Relaxed structures from a DFT study of In on Te's site in free-standing monolayer 2H-MoTe2

They can include metastable forms and reference structures, such as a clean host or a free molecule. Learned potentials proposed many of the starting structures, and made any amorphous part.

A slab (InMo36Te71, charge +1, net moment 2 μB), relaxed in HSE06:
108
Lattice="21.0747 0 0 -10.5374 18.2512 0 0 0 20" pbc="T T F"
Te -0.011 2.023 7.973
Te 17.561 2.04 8.037
Te -1.773 5.079 8.008
Te -8.783 17.219 8.006
Te 8.793 17.233 8.039
Te 7.017 2.04 8.088
Te 10.533 2.035 8.101
Te 14.049 2.037 8.084
Te 3.489 2.055 8.055
Te 1.767 5.036 8.059
Te 5.266 5.068 8.099
Te 8.777 5.073 8.098
Te 12.288 5.072 8.091
Te 15.802 5.075 8.085
Te -3.519 8.117 8.07
Te 0.004 8.1 8.088
Te 3.518 8.099 8.088
Te 7.025 8.107 8.099
Te 10.533 8.109 8.099
Te 14.043 8.113 8.081
Te 1.762 11.149 8.084
Te 5.273 11.147 8.101
Te 8.78 11.148 8.091
Te 12.291 11.147 8.08
Te -5.271 11.152 8.085
Te -1.754 11.154 8.074
Te -7.024 14.187 8.068
Te -3.511 14.197 8.073
Te 0.004 14.198 8.09
Te 3.519 14.195 8.086
Te 7.033 14.192 8.084
Te 10.539 14.19 8.084
Te -5.277 17.247 8.087
Te -1.757 17.245 8.083
Te 1.759 17.244 8.086
Te 5.279 17.244 8.089
Mo 0.054 0.031 9.778
Mo 3.447 0.029 9.836
Mo 17.605 0.026 9.848
Mo 1.668 2.985 9.811
Mo -1.709 3.071 9.777
Mo -0.008 6.015 9.839
Mo 7.021 0.014 9.87
Mo 10.537 -0.001 9.878
Mo 14.057 0.012 9.872
Mo 5.238 3.034 9.877
Mo 8.766 3.048 9.886
Mo 12.302 3.049 9.882
Mo 15.826 3.041 9.86
Mo -3.488 6.08 9.852
Mo 3.492 6.062 9.877
Mo 7.022 6.082 9.89
Mo 10.535 6.081 9.887
Mo 14.046 6.091 9.874
Mo -1.767 9.121 9.861
Mo 1.766 9.115 9.872
Mo 5.266 9.11 9.887
Mo 8.777 9.126 9.887
Mo 12.296 9.128 9.878
Mo 15.804 9.117 9.868
Mo -3.507 12.171 9.865
Mo 0.001 12.157 9.869
Mo 3.511 12.168 9.878
Mo 7.035 12.172 9.881
Mo 10.542 12.161 9.873
Mo 14.041 12.171 9.868
Mo -8.772 15.234 9.851
Mo -5.279 15.202 9.859
Mo -1.765 15.216 9.869
Mo 1.767 15.216 9.874
Mo 5.283 15.21 9.871
Mo 8.791 15.228 9.86
Te 3.438 2.017 11.64
Te 17.629 2.041 11.629
Te -1.737 5.041 11.646
Te 1.711 5.008 11.637
Te 15.818 5.075 11.643
Te -0.004 8.075 11.626
Te -5.268 11.155 11.649
Te 10.548 14.204 11.642
Te -8.795 17.27 11.646
Te -5.303 17.253 11.624
Te 5.298 17.254 11.64
Te 8.827 17.291 11.626
Te 7.004 2.027 11.67
Te 10.537 2.029 11.664
Te 14.072 2.035 11.662
Te 5.257 5.062 11.669
Te 8.779 5.07 11.68
Te 12.299 5.072 11.673
Te -3.509 8.102 11.652
Te 3.502 8.094 11.67
Te 7.023 8.11 11.679
Te 10.54 8.114 11.67
Te 14.053 8.114 11.667
Te -1.757 11.147 11.655
Te 1.754 11.146 11.662
Te 5.27 11.153 11.664
Te 8.786 11.158 11.672
Te 12.297 11.156 11.666
Te -7.032 14.204 11.651
Te -3.519 14.199 11.654
Te -0.001 14.196 11.651
Te 3.522 14.201 11.663
Te 7.042 14.212 11.661
Te -1.765 17.24 11.661
Te 1.765 17.243 11.663
In -0.102 1.972 12.027

A slab (InMo36Te71, charge +1), relaxed in HSE06:
108
Lattice="21.0747 0 0 -10.5374 18.2512 0 0 0 20" pbc="T T F"
Te -0.001 2.027 7.56
Te 3.487 2.06 7.734
Te 17.585 2.061 7.736
Te -1.775 5.032 7.736
Te 1.771 5.032 7.735
Te -8.823 17.24 7.734
Te 8.82 17.241 7.735
Te 7.018 2.039 7.79
Te 10.537 2.034 7.806
Te 14.055 2.039 7.791
Te 5.272 5.072 7.788
Te 8.782 5.073 7.807
Te 12.291 5.073 7.807
Te 15.799 5.073 7.789
Te -3.521 8.1 7.792
Te -0.001 8.1 7.778
Te 3.518 8.1 7.792
Te 7.028 8.111 7.807
Te 10.536 8.111 7.813
Te 14.044 8.111 7.808
Te -5.276 11.149 7.807
Te -1.762 11.147 7.794
Te 1.759 11.147 7.794
Te 5.274 11.149 7.808
Te 8.783 11.149 7.808
Te 12.29 11.149 7.808
Te -7.04 14.194 7.791
Te -3.521 14.194 7.793
Te -0.001 14.194 7.798
Te 3.518 14.194 7.794
Te 7.037 14.194 7.792
Te 10.536 14.189 7.789
Te -5.28 17.242 7.776
Te -1.76 17.242 7.793
Te 1.758 17.243 7.794
Te 5.278 17.242 7.778
Mo 3.451 0.034 9.517
Mo 17.621 0.034 9.518
Mo -0.001 0.153 9.457
Mo -1.623 2.963 9.458
Mo 1.622 2.964 9.456
Mo -0.002 6.014 9.518
Mo 7.006 0.011 9.571
Mo 10.536 0.002 9.584
Mo 14.066 0.012 9.572
Mo 5.231 3.045 9.564
Mo 8.768 3.045 9.59
Mo 12.304 3.045 9.591
Mo 15.841 3.046 9.566
Mo 3.497 6.05 9.565
Mo 17.575 6.05 9.566
Mo 7.019 6.08 9.593
Mo 10.536 6.083 9.6
Mo 14.053 6.08 9.594
Mo -1.76 9.103 9.573
Mo 1.757 9.104 9.573
Mo 5.265 9.112 9.592
Mo 8.779 9.125 9.601
Mo 12.292 9.125 9.601
Mo 15.807 9.113 9.592
Mo -3.516 12.166 9.585
Mo -0.001 12.157 9.581
Mo 3.513 12.166 9.585
Mo 7.033 12.175 9.592
Mo 10.536 12.173 9.594
Mo 14.039 12.175 9.592
Mo -5.289 15.218 9.572
Mo -1.766 15.213 9.58
Mo 1.764 15.213 9.58
Mo 5.287 15.217 9.573
Mo 8.801 15.238 9.566
Mo 12.271 15.238 9.565
Te 3.389 2.03 11.302
Te 17.683 2.03 11.303
Te -1.699 4.962 11.303
Te 1.696 4.961 11.302
Te -0.001 8.05 11.332
Te -8.846 17.342 11.302
Te -5.323 17.268 11.331
Te 5.32 17.267 11.332
Te 8.844 17.342 11.302
Te 6.988 2.03 11.363
Te 10.536 2.027 11.373
Te 14.084 2.03 11.364
Te 5.249 5.058 11.368
Te 8.774 5.065 11.385
Te 12.298 5.066 11.385
Te 15.822 5.059 11.369
Te -3.499 8.078 11.365
Te 3.496 8.078 11.364
Te 7.018 8.107 11.386
Te 10.536 8.111 11.39
Te 14.054 8.107 11.386
Te -1.757 11.136 11.365
Te 1.754 11.136 11.365
Te -5.27 11.153 11.374
Te 5.268 11.152 11.374
Te 8.78 11.159 11.386
Te 12.292 11.16 11.386
Te -7.047 14.225 11.364
Te -3.528 14.205 11.364
Te -0.001 14.195 11.362
Te 3.525 14.204 11.365
Te 7.045 14.224 11.365
Te 10.536 14.216 11.369
Te -1.773 17.244 11.364
Te 1.77 17.244 11.364
In -0.001 2.028 12.44

A slab (InMo36Te71, net moment 3 μB), relaxed in HSE06:
108
Lattice="21.0747 0 0 -10.5374 18.2512 0 0 0 20" pbc="T T F"
Te 0 2.028 8.044
Te 3.527 2.031 8.054
Te 7.03 2.03 8.103
Te 10.538 2.03 8.117
Te 14.045 2.03 8.103
Te 17.548 2.031 8.054
Te -1.765 5.081 8.054
Te 1.766 5.081 8.054
Te 5.27 5.07 8.112
Te 8.783 5.071 8.111
Te 12.292 5.071 8.111
Te 15.806 5.07 8.111
Te -3.516 8.115 8.102
Te 0 8.11 8.109
Te 3.517 8.115 8.103
Te 7.027 8.113 8.111
Te 10.538 8.112 8.119
Te 14.048 8.113 8.111
Te -5.27 11.153 8.117
Te -1.757 11.155 8.105
Te 1.757 11.155 8.106
Te 5.27 11.153 8.117
Te 8.782 11.152 8.112
Te 12.294 11.152 8.112
Te -7.024 14.191 8.103
Te -3.512 14.195 8.106
Te 0 14.196 8.114
Te 3.512 14.195 8.106
Te 7.025 14.191 8.103
Te 10.538 14.195 8.112
Te -8.776 17.224 8.055
Te -5.27 17.238 8.109
Te -1.755 17.238 8.106
Te 1.755 17.238 8.106
Te 5.271 17.238 8.109
Te 8.777 17.224 8.055
Mo 0 0.002 9.809
Mo -1.755 3.042 9.809
Mo 1.756 3.042 9.809
Mo 3.484 0.017 9.871
Mo 7.028 0.006 9.891
Mo 14.047 0.006 9.891
Mo 17.591 0.017 9.871
Mo 5.258 3.029 9.882
Mo 8.775 3.045 9.899
Mo 12.3 3.045 9.899
Mo 15.818 3.029 9.882
Mo -3.495 6.081 9.881
Mo 0 6.051 9.87
Mo 3.496 6.081 9.882
Mo 7.028 6.086 9.898
Mo 10.538 6.08 9.902
Mo 14.047 6.086 9.897
Mo -1.762 9.126 9.89
Mo 1.763 9.126 9.89
Mo 5.268 9.119 9.899
Mo 8.778 9.128 9.903
Mo 12.297 9.128 9.902
Mo 15.807 9.119 9.899
Mo -3.508 12.17 9.897
Mo 0 12.162 9.896
Mo 3.509 12.17 9.897
Mo 7.031 12.172 9.899
Mo 10.538 12.164 9.898
Mo 14.044 12.172 9.899
Mo -8.775 15.226 9.882
Mo -5.272 15.204 9.891
Mo -1.761 15.213 9.896
Mo 1.762 15.213 9.896
Mo 5.272 15.204 9.891
Mo 8.776 15.226 9.882
Mo 0 18.247 9.897
Te 3.468 2.028 11.66
Te 7.011 2.029 11.68
Te 10.538 2.028 11.681
Te 14.064 2.029 11.68
Te 17.608 2.028 11.66
Te -1.733 5.031 11.66
Te 1.734 5.031 11.66
Te 5.257 5.063 11.666
Te 8.778 5.069 11.69
Te 12.297 5.069 11.689
Te 15.818 5.064 11.666
Te -3.506 8.099 11.68
Te 0 8.091 11.659
Te 3.506 8.099 11.68
Te 7.023 8.11 11.69
Te 10.538 8.112 11.687
Te 14.053 8.11 11.689
Te -1.755 11.149 11.684
Te 1.756 11.149 11.684
Te -5.268 11.154 11.681
Te 5.268 11.154 11.681
Te 8.782 11.157 11.69
Te 12.293 11.157 11.69
Te -7.032 14.208 11.681
Te -3.516 14.199 11.684
Te 0 14.196 11.678
Te 3.517 14.199 11.684
Te 7.033 14.208 11.681
Te 10.538 14.209 11.667
Te -5.287 17.248 11.659
Te -1.761 17.239 11.684
Te 1.761 17.24 11.684
Te 5.287 17.248 11.659
Te -8.803 17.277 11.661
Te 8.804 17.277 11.661
In 0 2.028 11.956

A slab (InMo36Te71, net moment 1 μB), relaxed in HSE06:
108
Lattice="21.0747 0 0 -10.5374 18.2512 0 0 0 20" pbc="T T F"
Te 3.522 2.03 8.199
Te 7.028 2.029 8.226
Te 14.046 2.029 8.226
Te 17.552 2.029 8.199
Te -1.765 5.122 8.158
Te 1.765 5.122 8.158
Te 8.78 5.066 8.232
Te 12.295 5.066 8.232
Te -3.518 8.13 8.213
Te 0 8.128 8.243
Te 3.518 8.13 8.213
Te 7.025 8.106 8.224
Te 10.537 8.102 8.245
Te 14.05 8.106 8.224
Te 8.779 11.141 8.222
Te 12.295 11.141 8.222
Te -5.266 11.152 8.24
Te -1.757 11.169 8.216
Te 1.756 11.169 8.216
Te 5.266 11.152 8.24
Te -7.012 14.174 8.214
Te -3.51 14.201 8.221
Te 0 14.207 8.241
Te 3.51 14.201 8.221
Te 7.012 14.174 8.214
Te -8.755 17.187 8.174
Te -1.758 17.244 8.229
Te 1.758 17.244 8.229
Te 8.755 17.186 8.174
Te 10.537 2.03 8.254
Te 5.257 5.064 8.262
Te 15.817 5.064 8.262
Te 10.537 14.185 8.254
Te -5.285 17.245 8.266
Te 5.285 17.245 8.266
Te 0 2.007 8.363
Mo 3.445 0.01 10.021
Mo 7.04 0.018 10.023
Mo 14.034 0.018 10.023
Mo 17.629 0.009 10.021
Mo 5.265 3.002 10.021
Mo 8.764 3.047 10.028
Mo 12.31 3.047 10.028
Mo 15.809 3.002 10.021
Mo 1.842 3.17 9.972
Mo 19.233 3.169 9.972
Mo -3.469 6.118 10.011
Mo 0 6.057 9.998
Mo 3.469 6.118 10.011
Mo 7.036 6.091 10.022
Mo 10.537 6.065 10.025
Mo 14.039 6.091 10.022
Mo 5.269 9.113 10.016
Mo 8.768 9.124 10.019
Mo 12.306 9.124 10.019
Mo 15.805 9.113 10.016
Mo -1.78 9.151 10.008
Mo 1.78 9.151 10.008
Mo 10.537 12.133 10.014
Mo -3.499 12.181 10.014
Mo 0 12.163 10.013
Mo 3.498 12.181 10.014
Mo 7.035 12.164 10.016
Mo 14.04 12.164 10.016
Mo -8.736 15.205 10.01
Mo -5.271 15.18 10.017
Mo -1.77 15.221 10.019
Mo 1.77 15.221 10.019
Mo 5.271 15.18 10.017
Mo 8.736 15.205 10.01
Mo 10.537 18.041 9.987
Mo 0 18.238 10.025
In 0 1.932 11.641
Te 3.482 2.035 11.815
Te 7.02 2.027 11.825
Te 10.537 2.028 11.801
Te 14.055 2.027 11.825
Te 17.592 2.034 11.814
Te -1.737 5.106 11.829
Te 1.737 5.106 11.829
Te 5.249 5.07 11.775
Te 8.776 5.07 11.818
Te 12.298 5.07 11.818
Te 15.825 5.07 11.775
Te -3.51 8.127 11.81
Te 0 8.122 11.764
Te 3.51 8.127 11.81
Te 7.021 8.11 11.813
Te 10.537 8.107 11.797
Te 14.053 8.11 11.813
Te 8.78 11.145 11.811
Te 12.294 11.145 11.811
Te -5.264 11.153 11.791
Te -1.755 11.163 11.807
Te 1.755 11.163 11.807
Te 5.264 11.153 11.791
Te -7.016 14.177 11.816
Te -3.512 14.198 11.813
Te 0 14.2 11.792
Te 3.511 14.198 11.813
Te 7.016 14.177 11.815
Te 10.537 14.185 11.767
Te -8.774 17.194 11.841
Te -5.286 17.24 11.774
Te -1.759 17.238 11.817
Te 1.759 17.238 11.817
Te 5.286 17.24 11.774
Te 8.773 17.193 11.842

A slab (InMo36Te71, net moment 1 μB), relaxed in HSE06:
108
Lattice="21.0747 0 0 -10.5374 18.2512 0 0 0 20" pbc="T T F"
Te 0.006 2.031 8.043
Te 3.538 2.023 8.024
Te -1.768 5.078 8.044
Te 1.764 5.094 8.023
Te -8.78 17.223 8.044
Te 7.036 2.028 8.082
Te 10.539 2.028 8.101
Te 14.046 2.029 8.089
Te 17.553 2.03 8.055
Te 5.268 5.07 8.096
Te 8.785 5.071 8.093
Te 12.295 5.071 8.099
Te 15.807 5.071 8.102
Te -3.518 8.112 8.096
Te -0.002 8.109 8.101
Te 3.518 8.122 8.082
Te 7.028 8.115 8.093
Te 10.539 8.113 8.106
Te 14.049 8.113 8.101
Te -5.271 11.152 8.109
Te -1.759 11.154 8.095
Te 1.755 11.156 8.091
Te 5.27 11.155 8.101
Te 8.783 11.154 8.099
Te 12.294 11.152 8.101
Te -7.027 14.191 8.096
Te -3.513 14.193 8.095
Te -0.002 14.194 8.101
Te 3.511 14.195 8.093
Te 7.024 14.192 8.089
Te 10.539 14.196 8.102
Te -5.272 17.237 8.101
Te -1.754 17.235 8.091
Te 1.755 17.236 8.093
Te 5.268 17.237 8.092
Te 8.779 17.228 8.055
Mo 0.014 0.005 9.81
Mo -1.745 3.052 9.81
Mo 1.786 3.059 9.776
Mo 3.474 0.016 9.859
Mo 7.032 0.009 9.876
Mo 14.047 0.004 9.878
Mo 17.578 0.009 9.863
Mo 5.262 3.021 9.86
Mo 8.776 3.045 9.882
Mo 12.3 3.043 9.885
Mo 15.81 3.032 9.872
Mo -0.006 6.042 9.859
Mo -3.493 6.076 9.876
Mo 3.491 6.089 9.86
Mo 7.03 6.087 9.878
Mo 10.537 6.08 9.888
Mo 14.048 6.087 9.887
Mo -1.765 9.127 9.881
Mo 1.767 9.127 9.876
Mo 5.269 9.119 9.882
Mo 8.777 9.128 9.888
Mo 12.297 9.128 9.892
Mo 15.805 9.118 9.891
Mo -3.508 12.17 9.888
Mo -0.001 12.16 9.884
Mo 3.507 12.17 9.883
Mo 7.029 12.173 9.885
Mo 10.539 12.164 9.887
Mo 14.042 12.171 9.891
Mo -8.778 15.23 9.876
Mo -5.271 15.201 9.881
Mo -1.763 15.212 9.884
Mo 1.76 15.212 9.882
Mo 5.271 15.206 9.878
Mo 8.775 15.218 9.872
Mo -0.001 18.245 9.883
Te 3.471 2.03 11.644
Te 17.601 2.027 11.645
Te 1.737 5.033 11.644
Te 5.255 5.062 11.64
Te 0.003 8.09 11.642
Te -5.286 17.251 11.642
Te 8.799 17.272 11.645
Te 7.013 2.03 11.665
Te 10.536 2.027 11.666
Te 14.06 2.027 11.669
Te -1.73 5.038 11.664
Te 8.777 5.069 11.673
Te 12.295 5.068 11.676
Te 15.815 5.063 11.659
Te -3.506 8.099 11.672
Te 3.508 8.101 11.665
Te 7.022 8.108 11.673
Te 10.536 8.111 11.673
Te 14.051 8.109 11.681
Te -1.755 11.149 11.675
Te 1.756 11.148 11.671
Te -5.268 11.154 11.672
Te 5.267 11.153 11.666
Te 8.78 11.156 11.676
Te 12.292 11.156 11.681
Te -7.032 14.207 11.672
Te -3.516 14.199 11.675
Te 0 14.195 11.666
Te 3.515 14.197 11.67
Te 7.029 14.205 11.669
Te 10.536 14.207 11.659
Te -1.761 17.24 11.671
Te 1.759 17.239 11.67
Te 5.28 17.244 11.653
Te -8.795 17.276 11.664
In -0.03 2.011 11.977

A slab (InMo36Te71, charge -1), relaxed in r2SCAN+rVV10:
108
Lattice="21.2375 0 0 -10.6187 18.3922 0 0 0 20" pbc="T T F"
Te 3.59 2.031 8.17
Te 7.099 2.038 8.21
Te 10.619 2.041 8.237
Te 14.138 2.038 8.208
Te 17.648 2.03 8.167
Te 8.849 5.108 8.224
Te 12.389 5.108 8.223
Te -1.782 5.161 8.167
Te 1.785 5.16 8.169
Te -3.545 8.196 8.208
Te 0.001 8.177 8.245
Te 3.546 8.195 8.21
Te 7.079 8.175 8.225
Te 10.619 8.175 8.242
Te 14.159 8.176 8.223
Te -5.307 11.242 8.237
Te -1.768 11.247 8.216
Te 1.769 11.246 8.216
Te 5.307 11.241 8.238
Te 8.848 11.24 8.224
Te 12.389 11.241 8.224
Te -7.064 14.291 8.21
Te -3.534 14.304 8.217
Te 0 14.306 8.232
Te 3.534 14.303 8.216
Te 7.064 14.29 8.209
Te -8.812 17.334 8.17
Te 8.813 17.334 8.169
Te -5.309 17.371 8.247
Te -1.766 17.366 8.216
Te 1.765 17.366 8.216
Te 5.309 17.37 8.246
Te 5.301 5.103 8.255
Te 15.939 5.104 8.253
Te 10.619 14.316 8.254
Te 0 2.045 8.408
Mo 3.511 0.017 10.011
Mo 7.108 0.01 10.017
Mo 14.13 0.01 10.015
Mo 17.727 0.017 10.009
Mo 5.328 3.012 10.013
Mo 15.91 3.011 10.009
Mo 8.842 3.068 10.022
Mo 12.396 3.068 10.021
Mo 1.956 3.175 9.974
Mo 19.281 3.175 9.972
Mo 0.001 6.1 10.009
Mo 7.094 6.139 10.021
Mo 10.619 6.118 10.023
Mo 14.145 6.139 10.019
Mo -3.501 6.176 10.01
Mo 3.503 6.175 10.012
Mo -5.307 9.19 10.021
Mo -1.792 9.217 10.015
Mo 1.793 9.216 10.016
Mo 5.308 9.189 10.022
Mo 8.838 9.203 10.024
Mo 12.401 9.203 10.023
Mo 10.619 12.245 10.021
Mo -7.084 12.267 10.022
Mo -3.524 12.271 10.019
Mo 0 12.254 10.017
Mo 3.524 12.271 10.019
Mo 7.085 12.267 10.022
Mo -8.793 15.338 10.012
Mo -5.304 15.298 10.017
Mo -1.777 15.331 10.018
Mo 1.777 15.331 10.017
Mo 5.304 15.297 10.016
Mo 8.792 15.338 10.011
Mo 10.619 18.178 9.975
Mo 0 18.374 10.019
In -0.001 2.046 11.498
Te 3.546 2.039 11.833
Te 7.089 2.037 11.826
Te 10.62 2.039 11.804
Te 14.149 2.037 11.824
Te 17.691 2.04 11.831
Te -1.768 5.119 11.831
Te 1.768 5.119 11.832
Te 5.294 5.1 11.775
Te 8.848 5.107 11.82
Te 12.392 5.107 11.819
Te 15.945 5.1 11.772
Te -3.537 8.187 11.824
Te 0 8.172 11.778
Te 3.538 8.187 11.826
Te 7.077 8.173 11.821
Te 10.62 8.174 11.805
Te 14.162 8.173 11.819
Te -5.305 11.242 11.804
Te -1.767 11.244 11.819
Te 1.767 11.244 11.819
Te 5.305 11.242 11.805
Te 8.849 11.243 11.821
Te 12.389 11.243 11.82
Te -7.068 14.301 11.826
Te -3.535 14.306 11.819
Te 0 14.305 11.803
Te 3.535 14.306 11.819
Te 7.068 14.301 11.826
Te 10.618 14.324 11.775
Te -8.842 17.367 11.833
Te -5.312 17.373 11.78
Te -1.767 17.367 11.819
Te 1.768 17.367 11.819
Te 5.313 17.373 11.778
Te 8.841 17.368 11.832

A slab (InMo36Te71, charge -1, net moment 2 μB), relaxed in r2SCAN+rVV10:
108
Lattice="21.2375 0 0 -10.6187 18.3922 0 0 0 20" pbc="T T F"
Te -0.001 2.031 8.145
Te 3.524 2.039 8.143
Te 17.713 2.042 8.143
Te -1.769 5.145 8.108
Te 1.768 5.143 8.109
Te -8.831 17.34 8.115
Te 8.838 17.345 8.122
Te 7.07 2.042 8.164
Te 10.619 2.044 8.174
Te 14.168 2.042 8.165
Te 5.295 5.101 8.172
Te 8.843 5.104 8.171
Te 12.394 5.104 8.17
Te 15.942 5.103 8.17
Te -3.538 8.184 8.158
Te 0.001 8.199 8.154
Te 3.539 8.183 8.16
Te 7.074 8.169 8.167
Te 10.619 8.168 8.172
Te 14.163 8.17 8.166
Te -5.306 11.24 8.168
Te 5.308 11.24 8.17
Te 8.847 11.234 8.167
Te 12.391 11.234 8.165
Te -1.768 11.253 8.159
Te 1.772 11.252 8.16
Te -7.073 14.296 8.16
Te -3.536 14.308 8.161
Te 0.002 14.313 8.167
Te 3.54 14.309 8.163
Te 7.076 14.297 8.161
Te 10.619 14.3 8.165
Te -5.314 17.37 8.167
Te -1.77 17.373 8.166
Te 1.774 17.374 8.166
Te 5.32 17.373 8.17
Mo -1.74 3.129 9.887
Mo 1.737 3.123 9.885
Mo -3.513 6.138 9.946
Mo -0.002 6.143 9.932
Mo 3.513 6.136 9.947
Mo -8.837 15.328 9.946
Mo 8.84 15.328 9.947
Mo 10.63 18.328 9.885
Mo -7.109 18.373 9.945
Mo 7.112 18.381 9.949
Mo 7.079 0.001 9.958
Mo 14.161 0.002 9.96
Mo 5.291 3.05 9.952
Mo 8.839 3.06 9.964
Mo 12.399 3.061 9.964
Mo 15.946 3.053 9.952
Mo 7.071 6.128 9.961
Mo 10.619 6.122 9.963
Mo 14.166 6.129 9.96
Mo -5.305 9.195 9.959
Mo -1.771 9.213 9.951
Mo 1.772 9.212 9.952
Mo 5.306 9.194 9.961
Mo 8.844 9.191 9.961
Mo 12.394 9.192 9.961
Mo -7.078 12.259 9.959
Mo -3.534 12.268 9.958
Mo 0.001 12.268 9.957
Mo 3.537 12.269 9.959
Mo 7.08 12.26 9.961
Mo 10.62 12.251 9.957
Mo -5.305 15.32 9.955
Mo -1.771 15.33 9.959
Mo 1.774 15.331 9.96
Mo 5.31 15.321 9.957
Mo 0.002 18.388 9.962
Te 3.46 2.044 11.719
Te 17.776 2.052 11.723
Te -1.729 5.099 11.745
Te 1.726 5.095 11.743
Te 5.282 5.1 11.739
Te 15.955 5.103 11.738
Te -3.528 8.171 11.747
Te 0 8.18 11.734
Te 3.528 8.17 11.748
Te -5.304 11.24 11.75
Te -7.08 14.309 11.749
Te 10.621 14.309 11.734
Te -8.872 17.384 11.748
Te -5.325 17.374 11.738
Te 5.329 17.377 11.74
Te 8.883 17.388 11.744
Te 7.057 2.041 11.754
Te 10.619 2.042 11.752
Te 14.181 2.042 11.755
Te 8.841 5.104 11.754
Te 12.397 5.105 11.754
Te 7.072 8.169 11.755
Te 10.619 8.169 11.751
Te 14.166 8.17 11.754
Te -1.767 11.246 11.752
Te 1.769 11.246 11.752
Te 5.307 11.24 11.751
Te 8.849 11.238 11.754
Te 12.39 11.237 11.753
Te -3.54 14.309 11.754
Te 0.001 14.31 11.751
Te 3.543 14.31 11.755
Te 7.084 14.311 11.752
Te -1.773 17.373 11.754
Te 1.776 17.373 11.755
In -0.004 1.989 11.892

A slab (InMo36Te71, charge -1), relaxed in HSE06:
108
Lattice="21.0747 0 0 -10.5374 18.2512 0 0 0 20" pbc="T T F"
Te 3.564 2.018 8.172
Te 7.048 2.022 8.214
Te 14.025 2.022 8.215
Te 17.509 2.018 8.173
Te -1.773 5.123 8.174
Te 1.772 5.123 8.174
Te 8.782 5.071 8.232
Te 12.293 5.071 8.232
Te -3.519 8.137 8.216
Te 3.517 8.137 8.215
Te 7.024 8.114 8.231
Te 14.05 8.113 8.232
Te -1.755 11.162 8.226
Te 1.753 11.162 8.225
Te 8.78 11.154 8.231
Te 12.294 11.154 8.231
Te -7.007 14.179 8.214
Te -3.505 14.195 8.225
Te -0.001 14.197 8.249
Te 3.504 14.195 8.224
Te 7.006 14.179 8.214
Te -8.745 17.198 8.171
Te -1.751 17.233 8.225
Te 1.75 17.233 8.225
Te 8.744 17.199 8.171
Te 10.537 2.026 8.255
Te 5.259 5.065 8.272
Te 15.816 5.065 8.273
Te -0.001 8.112 8.266
Te 10.537 8.113 8.258
Te -5.266 11.156 8.255
Te 5.265 11.156 8.254
Te 10.537 14.207 8.271
Te -5.27 17.239 8.265
Te 5.269 17.239 8.265
Te 0 2.03 8.412
Mo 3.471 0.024 10.009
Mo 7.06 0.015 10.019
Mo 14.014 0.015 10.019
Mo 17.602 0.025 10.009
Mo 5.291 2.978 10.012
Mo 8.768 3.048 10.025
Mo 12.305 3.048 10.025
Mo 15.782 2.978 10.013
Mo 1.948 3.154 9.974
Mo 19.126 3.154 9.975
Mo 0 6.039 10.011
Mo -3.469 6.138 10.013
Mo 3.468 6.137 10.013
Mo 7.045 6.097 10.023
Mo 10.537 6.066 10.027
Mo 14.028 6.097 10.024
Mo 5.267 9.113 10.025
Mo 8.764 9.136 10.026
Mo 12.31 9.136 10.027
Mo 15.807 9.113 10.026
Mo -1.787 9.151 10.02
Mo 1.786 9.151 10.02
Mo 10.537 12.144 10.022
Mo -3.492 12.181 10.024
Mo -0.001 12.155 10.023
Mo 3.491 12.181 10.023
Mo 7.035 12.176 10.024
Mo 14.038 12.177 10.025
Mo -8.714 15.222 10.011
Mo -5.263 15.173 10.019
Mo -1.769 15.217 10.023
Mo 1.767 15.217 10.023
Mo 5.262 15.173 10.018
Mo 8.713 15.223 10.011
Mo 10.537 18.03 9.972
Mo -0.001 18.228 10.024
In 0 2.027 11.496
Te 3.522 2.026 11.828
Te 7.036 2.021 11.825
Te 10.537 2.025 11.795
Te 14.038 2.021 11.825
Te 17.551 2.026 11.828
Te -1.76 5.082 11.829
Te 1.759 5.082 11.828
Te 5.251 5.061 11.76
Te 8.778 5.07 11.819
Te 12.296 5.069 11.819
Te 15.823 5.061 11.761
Te -3.512 8.127 11.826
Te 0 8.106 11.766
Te 3.511 8.127 11.825
Te 7.022 8.111 11.819
Te 10.537 8.113 11.796
Te 14.052 8.111 11.82
Te -5.266 11.157 11.795
Te -1.754 11.159 11.82
Te 1.753 11.159 11.819
Te 5.264 11.157 11.795
Te 8.781 11.158 11.818
Te 12.293 11.158 11.819
Te -7.013 14.191 11.824
Te -3.509 14.198 11.819
Te -0.001 14.197 11.796
Te 3.508 14.197 11.819
Te 7.012 14.191 11.824
Te 10.537 14.216 11.758
Te -8.774 17.23 11.827
Te -5.277 17.243 11.764
Te -1.755 17.234 11.819
Te 1.754 17.234 11.819
Te 5.275 17.242 11.764
Te 8.773 17.23 11.826
